Relaxed point defects in CdIn2SnAs4 (I-42m)

Each is one defect in a periodic cell, named by the atoms that it adds and removes. Nearby atoms may have rearranged, and its site needn't be the most stable one. Unless it was free, the lattice is the bulk crystal's, which may come from another functional.

Se in place of one As atom (As23Cd6In12SeSn6, charge -1), relaxed in HSE06:
48
Lattice="3.0642 -9.1926 -6.0574 3.0642 9.1926 -6.0574 9.1926 -3.0642 6.0574" pbc="T T T"
In 6.059 -3.023 -9.013
As 10.695 -1.534 -7.557
As 7.618 -4.588 -7.547
As 4.697 -1.388 -7.491
As 4.608 4.562 -7.538
Sn 6.104 -6.115 -6.058
Sn 6.379 0.278 -6.103
Cd 9.124 -3.051 -5.967
Cd 15.296 -3.07 -6.019
Sn 6.118 6.11 -6.043
Cd 3.085 3.017 -5.947
Cd 9.243 3.084 -5.944
As 7.765 -7.647 -4.72
As 4.598 -4.484 -4.68
As 10.745 -4.596 -4.534
As 7.551 -1.556 -4.497
As 13.726 -1.511 -4.546
As 4.561 1.425 -4.473
As 10.729 1.438 -4.513
As 7.58 4.563 -4.516
As 4.599 7.62 -4.532
In 6.291 -9.214 -3.213
In 3.035 -5.98 -3.21
In 9.157 -6.13 -3.051
In 6.128 -3.132 -2.989
In 12.274 -3.092 -2.967
In 9.178 -0.135 -3.034
In 3.006 -0.004 -2.965
In 6.016 3.018 -3.001
In 12.237 3.023 -3.005
In 9.158 6.1 -3.019
Se 5.146 -7.121 -2.151
As 7.736 1.559 -1.587
As 10.675 -7.667 -1.527
As 4.557 -1.591 -1.506
As 1.486 1.56 -1.468
As 10.692 4.561 -1.493
As 7.704 -4.605 -1.449
As 10.738 -1.556 -1.45
Cd 12.242 -6.01 -0.122
Cd 6.23 -0.039 -0.131
Sn 9.177 -9.193 -0.025
Sn 9.211 -3.073 0.032
Sn 9.168 3.053 0.02
As 10.694 -4.612 1.541
As 7.661 -1.567 1.515
As 10.704 1.561 1.525
In 9.167 0.007 3.032

Cr in place of one Cd atom (As24Cd5CrIn12Sn6, charge +4, atomic moments summing to 3.3 μB), relaxed in r2SCAN:
48
Lattice="3.0642 -9.1926 -6.0574 3.0642 9.1926 -6.0574 9.1926 -3.0642 6.0574" pbc="T T T"
Cr 6.137 -0.002 -12.061
In 6.099 -3.051 -9.103
In 6.136 3.015 -9.124
As 7.608 -4.611 -7.572
As 4.598 -1.528 -7.551
As 10.682 -1.539 -7.591
As 4.615 4.566 -7.577
As 7.651 1.523 -7.531
Sn 6.091 -6.146 -6.054
Cd 9.166 -3.087 -6.056
Sn 6.106 -0.002 -6.052
Cd 3.074 3.066 -6.037
Cd 9.194 3.068 -6.022
As 13.819 -1.601 -4.676
As 4.532 7.686 -4.674
As 7.636 -7.65 -4.562
As 4.6 -4.615 -4.537
As 10.727 -4.61 -4.544
As 7.645 -1.521 -4.539
As 4.594 1.514 -4.505
As 10.77 1.521 -4.519
As 7.647 4.636 -4.52
In 6.081 -9.18 -3.069
In 9.181 -6.141 -3.042
In 6.128 -3.078 -3.029
In 12.269 -3.095 -3.049
In 3.031 -0.031 -3.021
In 9.19 -0.001 -3.039
In 6.118 3.076 -3.026
As 10.713 -7.667 -1.512
As 7.669 -4.602 -1.495
As 4.623 -1.511 -1.511
As 10.764 -1.523 -1.53
As 7.72 1.599 -1.518
As 1.423 1.419 -1.397
As 10.83 4.698 -1.38
Sn 9.165 -9.195 -0.067
Sn 3.091 -3.069 -0.071
Sn 9.223 -3.058 -0.055
Cd 12.255 -6.144 -0.003
Cd 6.166 0.043 -0.017
Sn 9.23 3.076 0.049
As 10.716 -4.584 1.486
As 7.688 -1.553 1.466
As 10.71 1.506 1.549
In 9.238 -6.099 3.044
In 6.163 -3.029 3.029
In 9.146 -0.044 3.042

Cr in place of one Cd atom (As24Cd5CrIn12Sn6, charge +2, atomic moments summing to 2.1 μB), loosely relaxed in r2SCAN:
48
Lattice="3.0642 -9.1926 -6.0574 3.0642 9.1926 -6.0574 9.1926 -3.0642 6.0574" pbc="T T T"
Cr 6.137 -0.002 -12.051
In 6.094 -3.055 -9.092
As 7.601 -4.628 -7.571
As 4.606 -1.512 -7.56
As 10.689 -1.536 -7.602
As 4.617 4.574 -7.579
As 7.633 1.521 -7.533
Cd 9.162 -3.079 -6.063
Sn 6.085 -6.142 -6.03
Sn 6.109 -0.002 -6.028
Cd 3.081 3.056 -6.042
Cd 9.203 3.072 -6.035
As 13.821 -1.595 -4.693
As 4.528 7.685 -4.676
As 7.639 -7.654 -4.561
As 10.73 -4.607 -4.556
As 7.647 -1.517 -4.551
As 4.594 -4.602 -4.541
As 4.587 1.513 -4.506
As 10.763 1.522 -4.517
As 7.645 4.621 -4.508
In 6.075 -9.165 -3.062
In 3.081 -6.173 -3.065
In 9.17 -6.117 -3.042
In 6.148 -3.07 -3.032
In 12.27 -3.089 -3.047
In 3.038 -0.04 -3.016
In 9.198 -0.004 -3.032
In 6.117 3.067 -3.01
As 10.704 -7.669 -1.531
As 7.668 -4.592 -1.505
As 4.613 -1.528 -1.513
As 10.753 -1.53 -1.539
As 7.73 1.593 -1.52
As 1.419 1.412 -1.385
As 10.838 4.695 -1.366
Sn 9.154 -9.176 -0.069
Sn 3.104 -3.081 -0.058
Cd 12.258 -6.145 -0.019
Sn 9.227 -3.066 -0.048
Cd 6.161 0.046 -0.023
Sn 9.224 3.071 0.063
As 10.717 -4.585 1.479
As 7.691 -1.562 1.457
As 10.716 1.496 1.543
In 9.245 -6.101 3.046
In 6.167 -3.026 3.034
In 9.14 -0.046 3.04

Cr in place of one Cd atom (As24Cd5CrIn12Sn6, atomic moments summing to 3.3 μB), loosely relaxed in r2SCAN:
48
Lattice="3.0642 -9.1926 -6.0574 3.0642 9.1926 -6.0574 9.1926 -3.0642 6.0574" pbc="T T T"
In 6.112 -3.026 -9.114
In 6.121 3.037 -9.097
As 7.634 -4.593 -7.594
As 4.597 -1.524 -7.555
As 10.729 -1.529 -7.592
As 7.644 1.518 -7.551
As 4.611 4.608 -7.581
Sn 6.116 -6.126 -6.073
Cd 9.194 -3.073 -6.066
Sn 12.271 -0.039 -6.061
Cd 3.065 3.075 -6.061
Sn 6.123 -0.007 -6.049
Cd 9.196 3.063 -6.045
As 7.645 -7.642 -4.565
As 13.84 -1.61 -4.585
As 7.647 -1.528 -4.553
As 4.611 1.524 -4.554
As 4.53 7.738 -4.642
As 4.607 -4.625 -4.546
As 10.738 -4.616 -4.543
As 10.758 1.502 -4.548
As 7.635 4.635 -4.546
In 6.102 -9.179 -3.052
In 9.19 -6.138 -3.028
In 6.129 -3.076 -3.029
In 12.259 -3.06 -3.023
In 3.055 0.01 -3.038
In 9.189 0.001 -3.033
In 6.126 3.073 -3.03
In 12.248 3.082 -3.014
In 9.224 6.112 -3.01
As 10.713 -7.699 -1.51
As 7.675 -4.591 -1.507
As 4.589 -1.537 -1.527
As 10.71 -1.54 -1.511
As 7.681 1.559 -1.515
As 1.514 1.446 -1.422
As 10.789 4.622 -1.413
Cr 12.252 -12.241 -0.003
Cd 12.25 -6.148 0.005
Sn 9.199 -3.067 -0.006
Sn 3.048 -3.033 -0.025
Cd 6.13 0.007 -0.01
Sn 9.198 3.067 0.013
As 10.709 -4.588 1.5
As 7.676 -1.555 1.498
As 10.704 1.522 1.528
In 9.196 -0.051 3.057

Cr in place of one Cd atom (As24Cd5CrIn12Sn6, charge -2, atomic moments summing to 3.2 μB), relaxed in r2SCAN:
48
Lattice="3.0642 -9.1926 -6.0574 3.0642 9.1926 -6.0574 9.1926 -3.0642 6.0574" pbc="T T T"
In 6.152 -3.031 -9.105
In 9.158 -0.032 -9.1
In 6.104 3.018 -9.1
As 7.642 -4.609 -7.574
As 10.752 -1.516 -7.583
As 7.648 1.508 -7.556
As 4.62 4.613 -7.586
As 4.612 -1.53 -7.544
Sn 6.108 -6.145 -6.079
Cd 9.218 -3.065 -6.075
Sn 6.129 0.001 -6.037
Sn 12.285 -0.03 -6.025
Sn 6.102 6.149 -6.028
As 7.626 -7.656 -4.551
As 13.861 -1.615 -4.616
As 7.654 -1.534 -4.55
As 7.656 4.602 -4.552
As 4.523 7.723 -4.619
As 4.598 -4.633 -4.545
As 10.751 -4.604 -4.543
As 4.604 1.528 -4.546
As 10.735 1.521 -4.544
In 9.195 -6.137 -3.041
In 6.111 -3.066 -3.03
In 12.3 -3.049 -3.036
In 3.033 0.025 -3.022
In 9.186 0.012 -3.026
In 6.14 3.072 -3.021
In 12.224 3.078 -3.002
In 9.213 6.098 -3.009
As 10.705 -7.695 -1.525
As 7.678 -4.581 -1.517
As 4.556 -1.55 -1.525
As 10.71 -1.551 -1.52
As 1.478 1.485 -1.459
As 7.673 1.549 -1.491
As 10.773 4.64 -1.448
Cd 12.239 -6.153 0.001
Cd 6.136 -6.128 0.003
Sn 9.194 -3.056 0.006
Cd 6.103 -0.008 -0.008
Cd 12.262 0.019 -0.019
Sn 9.219 3.088 -0.005
As 10.702 -4.595 1.506
As 7.664 -1.543 1.505
As 10.722 1.549 1.51
In 9.218 -0.015 3.036
Cr 9.198 -3.067 6.028

Cr in place of one Cd atom (As24Cd5CrIn12Sn6, charge +1, atomic moments summing to 2.7 μB), relaxed in r2SCAN:
48
Lattice="3.0642 -9.1926 -6.0574 3.0642 9.1926 -6.0574 9.1926 -3.0642 6.0574" pbc="T T T"
In 6.099 -3.035 -9.125
As 7.645 -4.575 -7.605
As 4.599 -1.519 -7.568
As 10.714 -1.513 -7.608
As 4.615 4.572 -7.589
As 7.631 1.512 -7.55
Sn 6.149 -6.078 -6.051
Cd 9.191 -3.056 -6.072
Cd 3.066 3.051 -6.058
Sn 6.106 -0.005 -6.04
Cd 9.193 3.062 -6.05
As 13.846 -1.606 -4.683
As 4.521 7.715 -4.678
As 7.646 -7.631 -4.56
As 10.724 -4.617 -4.562
As 7.646 -1.518 -4.559
As 4.613 -4.594 -4.545
As 4.584 1.513 -4.52
As 10.761 1.517 -4.527
As 7.642 4.617 -4.521
In 6.082 -9.171 -3.079
In 3.08 -6.17 -3.081
In 12.278 -3.085 -3.071
In 9.178 -6.117 -3.029
In 6.144 -3.061 -3.026
In 3.035 -0.008 -2.989
In 9.192 -0.008 -3.036
In 6.12 3.059 -3.019
As 10.715 -7.663 -1.519
As 7.671 -4.584 -1.498
As 4.599 -1.539 -1.504
As 10.741 -1.548 -1.546
As 7.674 1.533 -1.514
As 1.5 1.493 -1.343
As 10.758 4.614 -1.343
Sn 9.187 -9.188 -0.049
Cd 12.254 -6.13 0.003
Sn 3.074 -3.075 -0.043
Sn 9.221 -3.065 -0.021
Cd 6.136 0.002 0.016
Sn 9.167 3.018 0.041
As 10.71 -4.579 1.515
As 7.697 -1.567 1.503
As 10.706 1.494 1.534
In 9.206 -6.102 3.067
In 6.166 -3.067 3.059
In 9.178 -0.047 3.073
Cr 9.197 -3.064 6.027

Cr in place of one Cd atom (As24Cd5CrIn12Sn6, charge +2, atomic moments summing to 2.2 μB), loosely relaxed in HSE06:
48
Lattice="3.0642 -9.1926 -6.0574 3.0642 9.1926 -6.0574 9.1926 -3.0642 6.0574" pbc="T T T"
Cr 6.128 -0.01 -12.081
In 6.093 -3.053 -9.096
As 7.594 -4.632 -7.571
As 4.613 -1.507 -7.56
As 10.698 -1.527 -7.595
As 4.624 4.578 -7.576
As 7.627 1.515 -7.536
Cd 9.162 -3.078 -6.062
Sn 6.087 -6.14 -6.02
Sn 6.108 0 -6.026
Cd 3.079 3.052 -6.043
As 13.802 -1.574 -4.694
As 4.549 7.67 -4.676
As 7.637 -7.653 -4.557
As 10.734 -4.604 -4.55
As 7.644 -1.513 -4.552
As 4.597 -4.602 -4.534
As 4.592 1.513 -4.504
As 10.762 1.527 -4.512
As 7.645 4.621 -4.505
In 6.079 -9.167 -3.061
In 3.079 -6.173 -3.067
In 9.172 -6.118 -3.044
In 6.15 -3.068 -3.033
In 12.273 -3.084 -3.047
In 3.047 -0.047 -3.022
In 9.2 -0.006 -3.034
In 6.118 3.066 -3.009
As 10.694 -7.672 -1.526
As 7.678 -4.585 -1.506
As 4.608 -1.538 -1.509
As 10.743 -1.54 -1.535
As 7.735 1.593 -1.518
As 1.447 1.434 -1.405
As 10.805 4.663 -1.391
Sn 9.15 -9.17 -0.06
Sn 3.106 -3.086 -0.052
Cd 6.139 -6.12 0.017
Cd 12.26 -6.146 -0.018
Sn 9.221 -3.065 -0.036
Cd 6.159 0.043 -0.02
Sn 9.217 3.068 0.071
As 10.716 -4.582 1.48
As 7.692 -1.559 1.466
As 10.714 1.499 1.545
In 9.252 -6.105 3.041
In 6.16 -3.02 3.029
In 9.137 -0.039 3.041

Cr in place of one Cd atom (As24Cd5CrIn12Sn6, charge +1, atomic moments summing to 2.8 μB), relaxed in HSE06:
48
Lattice="3.0642 -9.1926 -6.0574 3.0642 9.1926 -6.0574 9.1926 -3.0642 6.0574" pbc="T T T"
In 6.094 -3.041 -9.128
As 7.638 -4.581 -7.606
As 4.607 -1.515 -7.57
As 10.722 -1.512 -7.615
As 7.625 1.508 -7.55
As 4.617 4.575 -7.596
Cd 3.062 -3.064 -6.053
Cd 9.192 -3.056 -6.075
Cd 3.066 3.047 -6.061
Cd 9.194 3.062 -6.052
Sn 6.154 -6.073 -6.039
Sn 6.105 -0.004 -6.038
As 13.827 -1.585 -4.678
As 4.544 7.698 -4.665
As 7.648 -7.63 -4.56
As 10.726 -4.617 -4.559
As 7.642 -1.518 -4.562
As 4.619 -4.591 -4.54
As 4.589 1.512 -4.52
As 10.765 1.516 -4.525
As 7.636 4.621 -4.525
In 6.087 -9.165 -3.076
In 3.084 -6.168 -3.081
In 12.278 -3.085 -3.069
In 9.18 -6.118 -3.029
In 6.145 -3.058 -3.022
In 3.035 -0.006 -2.993
In 9.193 -0.012 -3.04
In 6.12 3.058 -3.021
As 10.711 -7.669 -1.518
As 7.681 -4.578 -1.497
As 10.732 -1.558 -1.544
As 4.589 -1.542 -1.505
As 7.679 1.534 -1.52
As 1.526 1.515 -1.346
As 10.735 4.593 -1.346
Sn 9.179 -9.184 -0.053
Sn 3.071 -3.081 -0.049
Sn 9.217 -3.064 -0.01
Cd 6.137 0 0.014
Sn 9.159 3.014 0.044
As 10.705 -4.578 1.517
As 7.699 -1.565 1.512
As 10.7 1.496 1.528
In 9.203 -6.102 3.067
In 6.165 -3.072 3.053
In 9.184 -0.044 3.075
Cr 9.201 -3.066 6.027

Cr in place of one Cd atom (As24Cd5CrIn12Sn6, atomic moments summing to 3.4 μB), loosely relaxed in HSE06:
48
Lattice="3.0642 -9.1926 -6.0574 3.0642 9.1926 -6.0574 9.1926 -3.0642 6.0574" pbc="T T T"
In 6.119 -3.027 -9.146
As 7.635 -4.577 -7.603
As 4.611 -1.507 -7.587
As 10.732 -1.5 -7.594
As 7.627 1.503 -7.59
As 4.628 4.592 -7.579
Sn 6.15 -6.092 -6.057
Cd 3.065 -3.062 -6.061
Cd 9.2 -3.062 -6.074
Sn 6.12 -0.001 -6.057
Sn 12.221 0.026 -6.06
Cd 9.179 3.06 -6.068
As 4.588 7.668 -4.689
As 7.649 -7.63 -4.559
As 4.617 -4.61 -4.55
As 10.737 -4.617 -4.553
As 7.645 -1.518 -4.563
As 13.766 -1.532 -4.646
As 4.605 1.51 -4.542
As 10.729 1.538 -4.531
As 7.66 4.613 -4.528
In 6.098 -9.198 -3.083
In 3.043 -6.158 -3.077
In 12.265 -3.048 -3.057
In 9.199 -6.132 -3.025
In 6.143 -3.071 -3.03
In 3.055 0.002 -2.998
In 9.184 -0.001 -3.03
In 6.12 3.069 -3.025
In 12.249 3.079 -2.986
In 9.226 6.112 -2.98
As 10.706 -7.683 -1.504
As 7.686 -4.585 -1.506
As 4.596 -1.561 -1.515
As 10.707 -1.554 -1.519
As 7.662 1.54 -1.51
As 1.558 1.507 -1.396
As 10.73 4.568 -1.394
Sn 3.091 -3.089 -0.018
Sn 9.201 -3.07 0.008
Cr 0.002 -0.001 -0.004
Cd 6.131 -0.014 0.014
Cd 12.255 -0.002 -0.003
Sn 9.169 3.027 0.029
As 10.707 -4.583 1.523
As 7.693 -1.565 1.528
As 10.692 1.51 1.531
In 9.204 -0.049 3.094

Cr in place of one Cd atom (As24Cd5CrIn12Sn6, charge +4, atomic moments summing to 3.4 μB), loosely relaxed in HSE06:
48
Lattice="3.0642 -9.1926 -6.0574 3.0642 9.1926 -6.0574 9.1926 -3.0642 6.0574" pbc="T T T"
Cr 6.13 -0.007 -12.08
In 6.096 -3.051 -9.106
In 6.137 3.014 -9.125
As 7.602 -4.614 -7.574
As 10.687 -1.532 -7.586
As 4.621 4.568 -7.575
As 4.603 -1.524 -7.549
As 7.646 1.516 -7.532
Cd 3.064 -3.081 -6.058
Cd 9.165 -3.088 -6.055
Sn 6.104 -0.002 -6.051
Sn 6.093 -6.143 -6.048
Cd 3.074 3.064 -6.037
Cd 9.192 3.068 -6.025
As 13.801 -1.585 -4.678
As 4.549 7.673 -4.676
As 7.633 -7.646 -4.56
As 4.604 -4.619 -4.531
As 10.729 -4.61 -4.538
As 7.641 -1.516 -4.536
As 4.601 1.512 -4.503
As 10.772 1.523 -4.514
As 7.645 4.639 -4.517
In 6.084 -9.18 -3.07
In 9.182 -6.144 -3.043
In 6.127 -3.079 -3.029
In 12.271 -3.096 -3.047
In 3.037 -0.036 -3.026
In 9.19 -0.002 -3.039
In 6.119 3.074 -3.024
As 10.707 -7.67 -1.509
As 7.678 -4.596 -1.495
As 4.619 -1.518 -1.509
As 10.758 -1.528 -1.529
As 7.726 1.603 -1.516
As 1.441 1.434 -1.409
As 10.808 4.676 -1.395
Sn 9.16 -9.187 -0.066
Sn 3.096 -3.076 -0.073
Sn 9.222 -3.057 -0.05
Cd 6.165 0.041 -0.016
Sn 9.224 3.073 0.058
As 10.714 -4.579 1.487
As 7.692 -1.553 1.469
As 10.707 1.508 1.55
In 9.246 -6.101 3.041
In 6.159 -3.023 3.025
In 9.142 -0.038 3.04

Cr in place of one Cd atom (As24Cd5CrIn12Sn6, charge -1, atomic moments summing to 3.8 μB), relaxed in HSE06:
48
Lattice="3.0642 -9.1926 -6.0574 3.0642 9.1926 -6.0574 9.1926 -3.0642 6.0574" pbc="T T T"
In 6.157 -3.042 -9.115
In 9.162 -0.038 -9.11
In 6.096 3.032 -9.118
As 7.64 -4.617 -7.572
As 4.617 -1.519 -7.577
As 10.75 -1.511 -7.577
As 7.635 1.505 -7.581
As 4.624 4.614 -7.58
Sn 6.108 -6.145 -6.079
Cd 9.208 -3.072 -6.067
Sn 6.122 -0.001 -6.056
Cd 9.187 3.056 -6.068
Sn 12.263 -0.015 -6.032
Sn 6.112 6.134 -6.034
As 7.625 -7.646 -4.552
As 4.613 -4.627 -4.551
As 13.824 -1.577 -4.631
As 7.642 -1.52 -4.557
As 4.555 7.691 -4.627
As 10.754 -4.617 -4.544
As 4.611 1.511 -4.544
As 10.745 1.523 -4.542
As 7.652 4.613 -4.547
In 12.288 -3.039 -3.051
In 9.193 -6.137 -3.039
In 6.117 -3.064 -3.029
In 3.031 0.022 -3.005
In 9.188 0.004 -3.029
In 6.134 3.065 -3.025
In 12.234 3.091 -2.996
In 9.223 6.102 -2.998
As 10.697 -7.691 -1.512
As 7.682 -4.579 -1.517
As 4.564 -1.555 -1.512
As 10.708 -1.554 -1.515
As 7.681 1.55 -1.501
As 1.487 1.491 -1.445
As 10.767 4.631 -1.436
Cd 12.254 -6.139 -0.007
Sn 9.193 -3.063 0.007
Cr 0.001 -0.003 -0.002
Cd 6.119 -0.006 0.003
Cd 12.258 0.013 -0.006
Sn 9.214 3.078 -0.005
As 10.706 -4.584 1.507
As 7.68 -1.551 1.515
As 10.705 1.549 1.517
In 9.216 -0.022 3.056

Mn in place of one In atom (As24Cd6In11MnSn6, charge +4, atomic moments summing to 3.8 μB), relaxed in r2SCAN:
48
Lattice="3.0642 -9.1926 -6.0574 3.0642 9.1926 -6.0574 9.1926 -3.0642 6.0574" pbc="T T T"
Cd 6.143 0.028 -12.056
In 6.124 -3.063 -9.09
Mn 6.135 3.055 -9.071
As 7.559 1.57 -7.683
As 4.68 4.535 -7.686
As 7.638 -4.599 -7.526
As 4.596 -1.552 -7.532
As 10.754 -1.516 -7.532
Cd 9.19 -3.055 -6.052
Sn 6.12 0.026 -6.094
Cd 3.093 3.075 -6.09
Sn 6.089 -6.126 -6.047
Cd 3.059 -3.094 -6.011
As 7.659 -7.637 -4.558
As 10.766 -4.579 -4.557
As 7.615 -1.515 -4.563
As 10.714 1.516 -4.573
As 4.606 1.53 -4.549
As 7.635 4.598 -4.545
As 4.638 7.618 -4.537
As 4.513 -4.716 -4.437
As 13.858 -1.423 -4.433
In 9.21 -6.112 -3.051
In 6.148 -9.189 -3.041
In 6.089 -3.07 -3.042
In 12.293 -3.061 -3.007
In 3.05 0 -3.049
In 9.185 -0.023 -3.05
In 12.235 3.049 -3.042
In 6.107 3.063 -3.013
In 9.191 6.119 -3.036
As 10.741 -7.658 -1.516
As 7.654 -4.593 -1.526
As 4.585 -1.53 -1.496
As 10.727 -1.531 -1.507
As 1.531 1.526 -1.493
As 7.677 1.533 -1.501
As 10.749 4.608 -1.472
Sn 3.049 -3.102 -0.058
Sn 9.236 -9.176 0.006
Cd 6.093 -6.133 -0.04
Sn 9.198 -3.077 -0.035
Cd 6.139 -0.007 0.009
Sn 9.203 3.07 -0.016
As 10.697 -4.592 1.515
As 7.685 -1.564 1.506
As 10.736 1.538 1.493
In 9.206 -0.003 3.005

Mn in place of one In atom (As24Cd6In11MnSn6, charge +2, atomic moments summing to 2.6 μB), relaxed in r2SCAN:
48
Lattice="3.0642 -9.1926 -6.0574 3.0642 9.1926 -6.0574 9.1926 -3.0642 6.0574" pbc="T T T"
Cd 6.145 0.022 -12.068
In 6.134 -3.072 -9.081
Mn 6.138 3.053 -9.055
As 7.546 1.557 -7.676
As 4.694 4.551 -7.692
As 7.628 -4.618 -7.532
As 4.603 -1.557 -7.534
As 10.756 -1.524 -7.534
Cd 9.185 -3.055 -6.056
Sn 6.12 0.015 -6.073
Cd 3.09 3.078 -6.108
Sn 6.094 -6.133 -6.028
Cd 3.051 -3.102 -6.018
As 7.658 -7.641 -4.551
As 10.761 -4.586 -4.559
As 7.619 -1.527 -4.558
As 4.604 1.538 -4.563
As 10.717 1.505 -4.579
As 7.636 4.6 -4.55
As 4.627 7.628 -4.536
As 4.506 -4.725 -4.425
As 13.868 -1.429 -4.421
In 12.234 3.056 -3.051
In 6.159 -9.189 -3.035
In 9.21 -6.102 -3.04
In 6.081 -3.058 -3.032
In 12.289 -3.069 -3.003
In 3.05 0.006 -3.049
In 9.178 -0.011 -3.045
In 6.117 3.065 -3.013
As 10.733 -7.676 -1.521
As 7.658 -4.583 -1.529
As 4.572 -1.523 -1.501
As 10.72 -1.542 -1.521
As 1.537 1.538 -1.499
As 7.681 1.545 -1.515
As 10.737 4.595 -1.482
Sn 9.237 -9.187 0.016
Cd 6.096 -6.125 -0.048
Sn 3.056 -3.091 -0.039
Sn 9.188 -3.063 -0.022
Cd 6.153 0.007 -0.002
Sn 9.201 3.07 -0.003
As 10.703 -4.591 1.501
As 7.68 -1.554 1.501
As 10.74 1.54 1.481
In 6.137 -3.064 3.018
In 9.213 -0.002 3.008

Mn in place of one In atom (As24Cd6In11MnSn6, atomic moments summing to 3.8 μB), loosely relaxed in r2SCAN:
48
Lattice="3.0642 -9.1926 -6.0574 3.0642 9.1926 -6.0574 9.1926 -3.0642 6.0574" pbc="T T T"
In 6.129 -3.052 -9.087
Mn 6.134 3.064 -9.078
As 7.648 -4.609 -7.572
As 10.731 -1.514 -7.574
As 7.559 1.592 -7.643
As 4.701 4.523 -7.645
As 4.6 -1.538 -7.543
Sn 6.113 -6.107 -6.06
Cd 9.191 -3.06 -6.065
Sn 6.129 0.031 -6.084
Sn 12.279 -0.021 -6.054
Cd 3.088 3.098 -6.091
Sn 6.11 6.105 -6.08
Cd 3.105 -3.118 -6.003
Cd 15.276 -3.01 -5.997
As 7.65 -7.634 -4.561
As 10.751 -4.603 -4.555
As 7.634 -1.513 -4.568
As 4.595 1.515 -4.551
As 10.735 1.506 -4.566
As 7.648 4.602 -4.557
As 4.608 7.649 -4.56
As 4.565 -4.734 -4.441
As 13.819 -1.415 -4.433
In 6.093 -3.069 -3.065
In 6.111 -9.158 -3.039
In 9.201 -6.121 -3.031
In 12.284 -3.058 -3.04
In 3.056 -0.006 -3.022
In 9.191 -0.014 -3.036
In 12.269 3.029 -3.024
In 6.125 3.056 -3.035
As 10.723 -7.67 -1.498
As 7.668 -4.577 -1.522
As 4.582 -1.551 -1.502
As 10.721 -1.552 -1.508
As 1.537 1.536 -1.494
As 7.675 1.54 -1.513
As 10.734 4.59 -1.491
Cd 6.107 -6.146 -0.046
Sn 9.198 -3.073 -0.009
Cd 6.136 -0.01 -0.001
Sn 9.195 3.066 -0.007
As 10.713 -4.601 1.511
As 7.688 -1.553 1.511
As 10.718 1.548 1.498
In 6.131 -3.074 3.018
In 9.204 0.001 3.033

Mn in place of one In atom (As24Cd6In11MnSn6, charge -2, atomic moments summing to 3.8 μB), relaxed in r2SCAN:
48
Lattice="3.0642 -9.1926 -6.0574 3.0642 9.1926 -6.0574 9.1926 -3.0642 6.0574" pbc="T T T"
In 6.13 -3.041 -9.086
Mn 6.119 3.047 -9.092
In 9.168 0.029 -9.048
As 4.695 4.56 -7.672
As 7.651 -4.615 -7.575
As 10.751 -1.506 -7.574
As 7.563 1.559 -7.631
As 4.61 -1.517 -7.539
Cd 9.205 -3.059 -6.072
Sn 6.167 0.018 -6.064
Cd 9.161 3.017 -6.102
Cd 3.111 3.113 -6.121
Sn 6.079 6.11 -6.073
Sn 6.119 -6.09 -6.026
Cd 3.105 -3.106 -6.015
Cd 15.272 -3.043 -6.03
Sn 12.284 -0.03 -6.018
As 4.603 1.522 -4.573
As 10.732 1.523 -4.564
As 7.648 4.599 -4.581
As 7.64 -7.651 -4.547
As 4.555 -4.695 -4.473
As 10.74 -4.603 -4.54
As 7.642 -1.539 -4.548
As 13.835 -1.464 -4.477
As 4.603 7.671 -4.55
In 6.089 -3.087 -3.054
In 9.193 -6.128 -3.02
In 12.292 -3.049 -3.044
In 3.062 0.008 -3.032
In 9.199 -0.005 -3.039
In 12.265 3.033 -3.007
In 6.135 3.061 -3.043
As 10.711 -7.679 -1.497
As 7.663 -4.58 -1.509
As 4.566 -1.561 -1.513
As 10.716 -1.551 -1.514
As 1.556 1.546 -1.484
As 7.68 1.544 -1.508
As 10.707 4.582 -1.521
Sn 9.199 -3.066 0.004
Cd 6.113 -0.005 -0.005
Sn 9.201 3.069 0.011
As 10.711 -4.601 1.509
As 7.681 -1.537 1.508
As 10.734 1.533 1.5
In 6.116 -3.068 3.01
In 9.21 0.005 3.045

Mn in place of one In atom (As24Cd6In11MnSn6, charge -1, atomic moments summing to 4.4 μB), loosely relaxed in r2SCAN:
48
Lattice="3.0642 -9.1926 -6.0574 3.0642 9.1926 -6.0574 9.1926 -3.0642 6.0574" pbc="T T T"
In 6.13 -3.051 -9.087
In 9.18 0.023 -9.056
Mn 6.133 3.063 -9.074
As 4.693 4.568 -7.659
As 7.644 -4.615 -7.568
As 10.748 -1.517 -7.569
As 7.562 1.555 -7.65
As 4.605 -1.531 -7.548
Cd 9.196 -3.063 -6.064
Sn 6.153 0.014 -6.076
Cd 9.159 3.012 -6.114
Cd 3.104 3.114 -6.111
Sn 6.092 6.116 -6.078
Sn 6.109 -6.107 -6.033
Cd 3.108 -3.109 -6.011
Cd 15.273 -3.022 -6.008
Sn 12.281 -0.027 -6.028
As 7.647 -7.647 -4.554
As 7.639 -1.524 -4.552
As 4.607 1.519 -4.569
As 10.738 1.52 -4.565
As 7.644 4.603 -4.581
As 4.613 7.658 -4.552
As 4.558 -4.704 -4.466
As 10.746 -4.61 -4.544
As 13.829 -1.433 -4.456
In 6.09 -3.081 -3.055
In 9.19 -6.129 -3.019
In 12.295 -3.054 -3.044
In 3.06 0.004 -3.034
In 9.204 -0.009 -3.036
In 12.266 3.041 -3.003
In 6.125 3.064 -3.04
In 9.184 6.115 -3.042
As 10.715 -7.675 -1.496
As 7.663 -4.578 -1.514
As 10.725 -1.552 -1.511
As 4.576 -1.549 -1.509
As 1.545 1.539 -1.496
As 7.679 1.544 -1.518
As 10.717 4.591 -1.502
Sn 9.199 -3.07 -0.004
Cd 6.128 -0.003 -0.005
Sn 9.193 3.068 0.002
As 10.708 -4.594 1.504
As 7.682 -1.551 1.506
As 10.718 1.542 1.497
In 9.199 0 3.042
